Relaxed structures from a DFT study of Zr on Ti's site in Ti (P63/mmc)

They can include metastable forms and reference structures, such as a clean host or a free molecule. Learned potentials proposed many of the starting structures, and made any amorphous part.

A periodic cell (Ti95Zr), relaxed in PBEsol:
96
Lattice="11.6032 0 0 -5.8016 10.0487 0 0 0 13.7671" pbc="T T T"
Zr 0.003 1.675 1.143
Ti 2.951 1.659 1.143
Ti 5.805 1.667 1.142
Ti 8.657 1.659 1.142
Ti -1.459 4.238 1.142
Ti 1.467 4.238 1.142
Ti 4.356 4.188 1.142
Ti 7.256 4.189 1.143
Ti -2.89 6.707 1.142
Ti 0.003 6.705 1.143
Ti 2.895 6.706 1.142
Ti 5.804 6.697 1.142
Ti -4.309 9.179 1.142
Ti -1.44 9.209 1.142
Ti 1.448 9.209 1.142
Ti 4.317 9.179 1.143
Ti 4.365 0.843 3.447
Ti 7.245 0.843 3.447
Ti 2.891 3.341 3.438
Ti 5.806 3.348 3.431
Ti 8.721 3.341 3.438
Ti -1.457 5.869 3.447
Ti 1.463 5.87 3.447
Ti 4.351 5.864 3.432
Ti 7.258 5.865 3.432
Ti -2.895 8.367 3.448
Ti 0.004 8.374 3.441
Ti 2.905 8.365 3.447
Ti 5.806 8.391 3.436
Ti 1.494 0.815 3.478
Ti 10.115 0.815 3.478
Ti 0.005 3.4 3.477
Ti 0.003 1.678 5.721
Ti 2.908 1.678 5.742
Ti 5.805 1.68 5.741
Ti 8.702 1.678 5.743
Ti -1.452 4.19 5.742
Ti 1.461 4.189 5.742
Ti 4.356 4.188 5.725
Ti 7.255 4.189 5.724
Ti -2.901 6.7 5.741
Ti 0.003 6.7 5.73
Ti 2.907 6.7 5.742
Ti 5.805 6.698 5.724
Ti -4.35 9.207 5.742
Ti -1.444 9.212 5.73
Ti 1.453 9.211 5.729
Ti 4.358 9.208 5.743
Ti 1.438 0.848 8.025
Ti 4.353 0.832 8.026
Ti 7.255 0.831 8.025
Ti 10.172 0.847 8.026
Ti 0.004 3.336 8.025
Ti 2.919 3.357 8.026
Ti 5.806 3.357 8.025
Ti 8.693 3.358 8.026
Ti -1.442 5.866 8.026
Ti 1.447 5.865 8.026
Ti 4.359 5.86 8.025
Ti 7.251 5.86 8.026
Ti -2.892 8.381 8.026
Ti 0.005 8.374 8.026
Ti 2.9 8.381 8.026
Ti 5.806 8.358 8.026
Ti 0.003 1.679 10.33
Ti 2.908 1.678 10.31
Ti 5.805 1.681 10.311
Ti 8.701 1.679 10.309
Ti -1.452 4.189 10.309
Ti 1.46 4.189 10.309
Ti 4.357 4.189 10.327
Ti 7.255 4.189 10.328
Ti -2.901 6.7 10.31
Ti 0.003 6.7 10.322
Ti 2.907 6.699 10.31
Ti 5.804 6.698 10.327
Ti -4.35 9.208 10.309
Ti -1.444 9.212 10.322
Ti 1.453 9.211 10.322
Ti 4.358 9.208 10.31
Ti 1.492 0.816 12.573
Ti 4.364 0.843 12.605
Ti 7.245 0.842 12.604
Ti 10.116 0.816 12.573
Ti 2.891 3.342 12.614
Ti 5.806 3.349 12.619
Ti 8.72 3.341 12.614
Ti 0.004 3.4 12.574
Ti -1.458 5.869 12.604
Ti 1.462 5.87 12.604
Ti 4.35 5.864 12.619
Ti 7.258 5.864 12.619
Ti -2.896 8.366 12.604
Ti 0.004 8.374 12.61
Ti 2.904 8.366 12.604
Ti 5.806 8.391 12.615
